Relaxed structures from a DFT study of an ordered monolayer of the silanetriol C6H7F9O3Si (O-H* + R-Si(OH)3 → O-Si(OH)2R* + H2O, R = 1H,1H,2H,2H-perfluorohexyl) on α-cristobalite SiO2(101) with 4.9 single silanols per nm²; 2.45 molecules per nm², 1 per cell

They can include metastable forms, forms that only their symmetry keeps from distorting, and reference structures, such as a clean host or a free molecule. Many lattices were held, and may come from another functional. Learned potentials proposed many of the starting structures, and made any amorphous part.

A free molecule (6 C, 9 F, 7 H, 3 O and 1 Si atoms), relaxed in rev-vdW-DF2:
26
pbc="F F F"
O -0.924 -1.701 -3.402
Si -0.183 -0.232 -3.507
O 0.787 -0.066 -4.836
O -1.327 0.947 -3.66
C 0.761 -0.058 -1.91
C -0.163 -0.093 -0.685
C 0.602 0.107 0.606
F 1.276 1.314 0.587
F 1.556 -0.884 0.772
C -0.303 0.096 1.873
F -1.086 1.224 1.845
F -1.133 -0.995 1.804
C 0.439 0.033 3.246
F 0.887 -1.241 3.444
F 1.511 0.879 3.239
C -0.441 0.415 4.48
F 0.237 0.115 5.613
F -1.601 -0.282 4.475
F -0.723 1.735 4.49
H -1.667 -1.892 -3.998
H 1.45 -0.747 -5.032
H -1.168 1.654 -4.306
H 1.511 -0.864 -1.834
H 1.318 0.893 -1.943
H -0.69 -1.056 -0.621
H -0.928 0.699 -0.742

A free molecule (6 C, 9 F, 7 H, 3 O and 1 Si atoms), relaxed in rev-vdW-DF2:
26
pbc="F F F"
O 0.081 1.465 -4.571
Si -0.122 0.199 -3.53
O 0.911 -1.056 -3.816
O -1.583 -0.552 -3.686
C 0.116 0.941 -1.832
C -0.022 -0.104 -0.717
C 0.156 0.508 0.657
F -0.75 1.532 0.851
F 1.42 1.057 0.792
C -0.033 -0.512 1.819
F -1.354 -0.887 1.842
F 0.716 -1.628 1.541
C 0.375 -0.018 3.246
F 1.736 -0.035 3.342
F -0.063 1.261 3.441
C -0.189 -0.883 4.421
F -1.522 -0.715 4.556
F 0.071 -2.195 4.215
F 0.407 -0.501 5.574
H -0.02 1.307 -5.524
H 1.853 -0.855 -3.928
H -2.385 -0.009 -3.643
H 1.11 1.418 -1.788
H -0.619 1.751 -1.692
H -1.015 -0.582 -0.741
H 0.724 -0.906 -0.828

A free molecule (6 C, 9 F, 7 H, 3 O and 1 Si atoms), relaxed in rev-vdW-DF2:
26
pbc="F F F"
O 1.309 -1.268 -3.743
Si 0.148 -0.112 -3.555
O -0.834 -0.383 -4.849
O 0.796 1.412 -3.519
C -0.76 -0.271 -1.932
C 0.136 0.009 -0.718
C -0.617 -0.128 0.591
F -1.187 -1.382 0.692
F -1.649 0.791 0.666
C 0.282 0.082 1.846
F 1.169 -0.966 1.91
F 1.007 1.234 1.67
C -0.457 0.196 3.218
F -1.447 -0.741 3.297
F -1.02 1.435 3.312
C 0.462 0.001 4.467
F -0.226 0.35 5.579
F 0.849 -1.286 4.591
F 1.564 0.783 4.379
H 2.207 -1.071 -3.438
H -1.684 0.082 -4.897
H 1.209 1.767 -4.323
H -1.178 -1.289 -1.87
H -1.615 0.427 -1.931
H 0.982 -0.698 -0.68
H 0.554 1.026 -0.763

A slab (6 C, 9 F, 9 H, 18 O and 9 Si atoms), relaxed in rev-vdW-DF2 with the first 10 atoms held:
51
Lattice="3.7273 -3.173 0 5.4021 6.3459 0 0 0 36" pbc="T T F"
H 7.08 2.814 1
H 1.73 0.184 1.474
O 5.86 1.102 2.332
Si 6.589 2.542 2.355
Si 2.254 0.294 2.843
O 5.539 3.691 2.774
O 3.727 -0.357 2.898
Si 5.232 0.017 3.345
O 2.383 1.84 3.29
O 7.806 2.577 3.414
O 1.289 -0.499 3.898
Si 5.377 4.888 3.865
O 5.268 0.639 4.855
O 5.159 4.281 5.357
O 3.966 -1.072 6.383
Si 4.707 0.373 6.358
O 3.65 1.546 6.752
Si 5.824 4.431 6.837
O 7.284 3.72 6.876
O 0.592 -0.358 7.281
Si 3.374 -2.204 7.388
O 5.92 0.429 7.451
Si 3.513 2.739 7.853
O 4.841 3.678 7.894
O 3.331 -1.648 8.908
O 3.319 2.127 9.362
H 3.983 2.359 10.045
H 5.235 4.954 10.128
H 1.978 1.593 10.282
H 7.291 2.358 10.332
Si 3.472 -2.135 10.491
C 8.32 2.447 10.727
O 1.352 1.096 10.87
H 2.196 -0.316 11.24
O 2.538 -1.227 11.455
F 4.845 2.893 11.611
F 6.522 0.525 11.913
C 4.624 5.197 12.205
C 4.085 3.799 12.383
H 5.654 5.211 12.599
H 7.739 2.699 12.824
F 3.818 0.983 13.245
C 4.118 3.269 13.849
F 2.025 2.121 13.9
C 3.358 1.93 14.115
F 5.436 3.109 14.199
F 7.307 1.06 14.656
F 2.762 0.212 15.632
C 3.497 1.347 15.56
F 4.778 1.047 15.854
F 3.032 2.22 16.481

A slab (6 C, 9 F, 9 H, 18 O and 9 Si atoms), relaxed in rev-vdW-DF2 with the first 10 atoms held:
51
Lattice="3.7273 -3.173 0 5.4021 6.3459 0 0 0 36" pbc="T T F"
H 7.08 2.814 1
H 1.73 0.184 1.474
O 5.86 1.102 2.332
Si 6.589 2.542 2.355
Si 2.254 0.294 2.843
O 5.539 3.691 2.774
O 3.727 -0.357 2.898
Si 5.232 0.017 3.345
O 2.383 1.84 3.29
O 7.806 2.577 3.414
O 1.288 -0.498 3.895
Si 5.377 4.888 3.872
O 5.251 0.649 4.845
O 5.183 4.297 5.376
Si 4.741 0.464 6.372
O 4.041 -0.982 6.552
O 3.682 1.646 6.731
Si 5.869 4.485 6.848
O 7.334 3.784 6.872
O 0.631 -0.301 7.264
O 6.011 0.621 7.388
Si 3.401 -2.166 7.471
Si 3.537 2.845 7.817
O 4.894 3.736 7.927
O 3.204 -1.785 9.034
O 3.243 2.224 9.295
H 3.847 -1.275 9.593
H 6.703 1.943 9.974
O 4.808 -0.409 10.749
Si 2.727 2.85 10.718
H 5.416 4.39 10.745
C 6.952 1.465 10.943
H 8.594 2.879 10.972
H 4.288 0.348 11.132
C 4.681 5.011 11.284
H 6.269 1.935 11.67
O 3.42 1.757 11.765
F 1.923 -1.278 12.47
H 3.339 1.909 12.723
F 0.783 0.607 12.768
C 4.979 4.915 12.769
C 0.894 -0.7 13.169
F 5.091 3.593 13.187
F 7.686 2.288 13.521
F 3.647 -0.361 14.332
C 1.272 -0.678 14.685
F 2.456 1.431 14.758
C 2.587 0.102 15.03
F 6.83 4.396 15.143
F 0.274 -0.073 15.396
F 2.841 -0.035 16.347

A slab (6 C, 9 F, 9 H, 18 O and 9 Si atoms), relaxed in rev-vdW-DF2 with the first 10 atoms held:
51
Lattice="3.7273 -3.173 0 5.4021 6.3459 0 0 0 36" pbc="T T F"
H 7.08 2.814 1
H 1.73 0.184 1.474
O 5.86 1.102 2.332
Si 6.589 2.542 2.355
Si 2.254 0.294 2.843
O 5.539 3.691 2.774
O 3.727 -0.357 2.898
Si 5.232 0.017 3.345
O 2.383 1.84 3.29
O 7.806 2.577 3.414
O 1.289 -0.499 3.896
Si 5.377 4.888 3.872
O 5.258 0.645 4.849
O 5.165 4.302 5.375
Si 4.667 0.402 6.34
O 3.935 -1.043 6.402
O 3.615 1.593 6.696
Si 5.782 4.473 6.877
O 7.242 3.767 6.963
O 0.544 -0.315 7.308
Si 3.339 -2.155 7.443
O 5.874 0.486 7.438
Si 3.454 2.761 7.813
O 4.768 3.712 7.906
O 3.229 -1.609 8.969
O 3.22 2.081 9.276
H 3.982 -1.296 9.512
H 6.458 1.802 10.436
H 4.42 4.471 10.598
Si 2.945 2.558 10.819
C 7.141 1.175 11.038
O 5.012 -0.746 11.08
H 4.716 -1.49 11.643
H 4.115 0.73 11.562
O 3.737 1.594 11.868
F 6.757 3.924 11.951
F 8.865 3.241 12.083
C 7.147 1.633 12.503
C 7.598 3.073 12.637
H 6.139 1.569 12.949
H 4.098 4.182 13.106
F 2.15 -0.453 13.64
F 4.164 -1.342 13.952
C 7.661 3.561 14.119
C 2.855 -1.364 14.369
F 6.379 3.539 14.609
F 8.406 2.664 14.836
C 2.868 -0.874 15.854
F 3.372 0.384 15.879
F 1.628 -0.851 16.381
F 3.653 -1.667 16.614

A slab (4 H, 16 O and 8 Si atoms), relaxed in rev-vdW-DF2 with the first 10 atoms held:
28
Lattice="3.7273 -3.173 0 5.4021 6.3459 0 0 0 36" pbc="T T F"
H 7.08 2.814 1
H 1.73 0.184 1.474
O 5.86 1.102 2.332
Si 6.589 2.542 2.355
Si 2.254 0.294 2.843
O 5.539 3.691 2.774
O 3.727 -0.357 2.898
Si 5.232 0.017 3.345
O 2.383 1.84 3.29
O 7.806 2.577 3.414
O 1.287 -0.497 3.895
Si 5.379 4.887 3.878
O 5.242 0.671 4.835
O 5.18 4.299 5.385
O 3.766 -0.989 6.273
Si 4.548 0.444 6.283
O 3.519 1.664 6.605
Si 5.66 4.52 6.934
O 7.13 3.884 7.201
O 0.407 -0.248 7.292
Si 3.279 -2.045 7.431
O 5.706 0.491 7.434
Si 3.295 2.772 7.788
O 4.588 3.756 7.899
O 3.516 -1.362 8.906
H 4.441 -1.378 9.234
O 2.904 2.036 9.205
H 3.337 1.19 9.429
